Relaxed structures from a DFT study of the gas-phase protolysis Sc(N(CH3)2)3 + HCl → Sc(N(CH3)2)2Cl + HN(CH3)2

They can include metastable forms and fragments. Learned potentials proposed many of the starting structures.

A free molecule (4 C, 1 Cl, 12 H, 2 N and 1 Sc atoms, singlet), relaxed in ωB97X-D3(BJ):
20
pbc="F F F"
Sc -0.846 -0.553 0.34
C 1.575 -0.821 -1.607
H 1.477 -0.753 -2.708
H 1.801 0.19 -1.232
H 2.455 -1.459 -1.395
N 0.372 -1.342 -0.991
C 0.05 -2.679 -1.467
H -0.12 -2.696 -2.562
H 0.86 -3.401 -1.247
H -0.869 -3.055 -0.984
C 0.54 2.212 0.753
H 1.13 2.465 1.656
H 1.241 1.814 0.002
H 0.13 3.161 0.354
N -0.505 1.253 1.043
C -1.447 1.757 2.033
H -0.949 1.988 2.995
H -1.949 2.682 1.689
H -2.235 1.01 2.238
Cl -2.71 -1.775 1.091

The products' complex (6 C, 1 Cl, 19 H, 3 N and 1 Sc atoms, singlet), relaxed in ωB97X-D3(BJ):
30
pbc="F F F"
Sc 0.438 0.844 0.462
C 3.108 -0.11 -0.076
H 3.998 -0.008 0.578
H 3.365 -0.854 -0.861
H 2.978 0.869 -0.577
N 1.914 -0.472 0.662
C 2.063 -1.72 1.372
H 2.251 -2.575 0.689
H 2.907 -1.692 2.091
H 1.152 -1.949 1.949
C -1.204 1.371 -2.114
H -1.48 1.245 -3.175
H -0.967 2.426 -1.917
H -2.058 1.082 -1.485
N -0.047 0.537 -1.745
C -0.275 -0.893 -2.007
H -0.546 -1.08 -3.061
H 0.63 -1.459 -1.749
H -1.097 -1.241 -1.365
C -2.301 1.374 1.57
H -2.572 1.387 2.645
H -3.245 1.23 1.001
H -1.912 2.377 1.319
N -1.317 0.355 1.264
C -1.784 -0.975 1.578
H -2.711 -1.236 1.023
H -1.023 -1.729 1.315
H -2.012 -1.101 2.657
Cl 0.986 3.149 0.234
H 0.761 0.849 -2.277
